Relaxed structures: Fm-3m TaN(100) on Pca21 ZrO2(100)

5 cells of TaN(100) on 2 of ZrO2(100), with [01-3] along [011]; the film is strained by +3.6% and +3.2% in the plane and −1.2% along its normal. The learned potential PET-MAD placed the film on the substrate, for up to three pairs of terminations. DFT then relaxed up to 6 Å on each side of the interface, with the rest of the substrate held and the rest of the film rigid, and the same atoms of each slab alone.

The strained slab of Fm-3m TaN(100) alone (30 N and 30 Ta atoms), relaxed in r2SCAN+rVV10:
60
Lattice="5.0641 5.0854 0 -5.0641 5.0854 0 0 0 25.6" pbc="T T F"
N 1.244 4.597 7.171
N 0.086 7.689 7.172
N -2.854 6.536 7.262
N -1.804 3.568 7.392
N 4.235 5.657 7.438
Ta 3.142 3.452 7.55
Ta 0.229 2.615 7.6
Ta -3.875 4.491 7.577
Ta -0.732 5.649 7.577
Ta 2.064 6.64 7.579
Ta 1.244 4.51 9.486
Ta -2.935 6.844 9.493
Ta 0.306 7.726 9.511
Ta -2.059 3.485 9.609
N 3.39 3.69 9.612
N -3.761 4.751 9.649
N -0.867 5.648 9.588
Ta 4.423 5.675 9.571
N 2.316 6.465 9.633
N 0.015 2.691 9.683
N 1.092 4.463 11.687
N 3.993 5.576 11.736
N -2.73 6.554 11.672
N 0.09 7.869 11.687
Ta 0.22 2.355 11.81
Ta 3.02 3.546 11.81
N -1.865 3.588 11.773
Ta -4.01 4.798 11.82
Ta -0.625 5.742 11.784
Ta 1.98 6.604 11.815
N 0.301 2.669 13.932
Ta -1.747 3.675 13.886
N 3.339 3.686 13.932
N -3.751 4.703 13.932
Ta 1.291 4.693 13.886
N -0.712 5.721 13.932
Ta 4.33 5.71 13.886
Ta -2.76 6.727 13.886
N 2.326 6.737 13.932
Ta 0.278 7.744 13.886
N -2.04 3.584 16.018
N 0.999 4.601 16.018
N 4.037 5.618 16.018
N -3.053 6.636 16.018
N -0.014 7.653 16.018
Ta -0.003 2.56 16.137
Ta 3.036 3.577 16.137
Ta -4.054 4.594 16.137
Ta -1.016 5.611 16.137
Ta 2.023 6.628 16.137
Ta -1.802 3.613 18.078
Ta 1.237 4.63 18.078
Ta 4.275 5.647 18.078
Ta -2.815 6.664 18.078
Ta 0.224 7.681 18.078
N 0.2 2.593 18.381
N 3.238 3.61 18.381
N -3.852 4.627 18.381
N -0.813 5.644 18.381
N 2.225 6.661 18.381
